Relaxed structures from a DFT study of an adlayer of AlF on Al/Ni-terminated NiAl(110)

They can include metastable forms and reference structures, such as a clean host or a free molecule. Learned potentials proposed many of the starting structures, and made any amorphous part.

A slab (Al44F12Ni32), relaxed in rev-vdW-DF2 with the first 32 atoms held:
88
Lattice="9.9787 0 0 -3.3262 9.408 0 0 0 22.5" pbc="T T F"
Ni 0 0 6
Al 2.495 0 6
Ni 4.989 0 6
Al 7.484 0 6
Al -0.832 2.352 6
Ni 1.663 2.352 6
Al 4.158 2.352 6
Ni 6.652 2.352 6
Ni -1.663 4.704 6
Al 0.832 4.704 6
Ni 3.326 4.704 6
Al 5.821 4.704 6
Al -2.495 7.056 6
Ni 0 7.056 6
Al 2.495 7.056 6
Ni 4.989 7.056 6
Al 0.832 1.176 8.037
Ni 3.326 1.176 8.037
Al 5.821 1.176 8.037
Ni 8.316 1.176 8.037
Ni 0 3.528 8.037
Al 2.495 3.528 8.037
Ni 4.989 3.528 8.037
Al 7.484 3.528 8.037
Al -0.832 5.88 8.037
Ni 1.663 5.88 8.037
Al 4.158 5.88 8.037
Ni 6.653 5.88 8.037
Ni -1.663 8.232 8.037
Al 0.832 8.232 8.037
Ni 3.326 8.232 8.037
Al 5.821 8.232 8.037
Al 2.479 0.011 10.025
Ni 9.948 0.021 10.046
Ni 1.633 2.373 10.046
Al 4.143 2.363 10.025
Ni 3.297 4.725 10.045
Al 5.806 4.715 10.026
Ni 4.96 7.077 10.046
Al 7.469 7.066 10.025
Ni 4.97 0.014 10.054
Al 7.466 0.013 10.139
Ni 6.633 2.365 10.054
Al 9.129 2.365 10.139
Al 0.814 4.717 10.139
Ni 8.297 4.717 10.053
Ni -0.019 7.07 10.053
Al 2.477 7.069 10.139
Ni 3.264 1.219 11.994
Ni 4.929 3.571 11.995
Ni 6.593 5.923 11.996
Ni -1.724 8.275 11.995
Al 5.89 1.126 12.074
Al 0.762 1.225 12.082
Al 7.554 3.478 12.073
Al 2.426 3.577 12.081
Al -0.761 5.832 12.072
Al 4.09 5.928 12.081
Al 0.901 8.183 12.073
Al 5.752 8.28 12.081
Ni 8.351 1.149 12.907
Ni 0.038 3.505 12.905
Ni 1.7 5.856 12.906
Ni 3.362 8.204 12.908
Al 4.214 2.311 13.945
Al 5.88 4.662 13.946
Al -2.435 7.015 13.946
Al -0.774 9.368 13.946
Al 6.822 2.232 14.547
Al -1.492 4.584 14.544
Al 0.172 6.938 14.546
Al 1.834 9.289 14.55
Al -0.123 1.852 14.831
Al 1.541 4.204 14.832
Al 3.208 6.553 14.829
Al 4.871 8.905 14.829
F 1.395 0.776 15.066
F 3.06 3.129 15.066
F 4.726 5.48 15.068
F 6.388 7.83 15.067
F 6.529 0.676 15.723
F 8.203 3.022 15.717
F -0.112 5.372 15.718
F 1.542 7.729 15.721
F 9.069 0.642 15.989
F 0.756 2.994 15.99
F 2.42 5.349 15.989
F 4.08 7.7 15.988
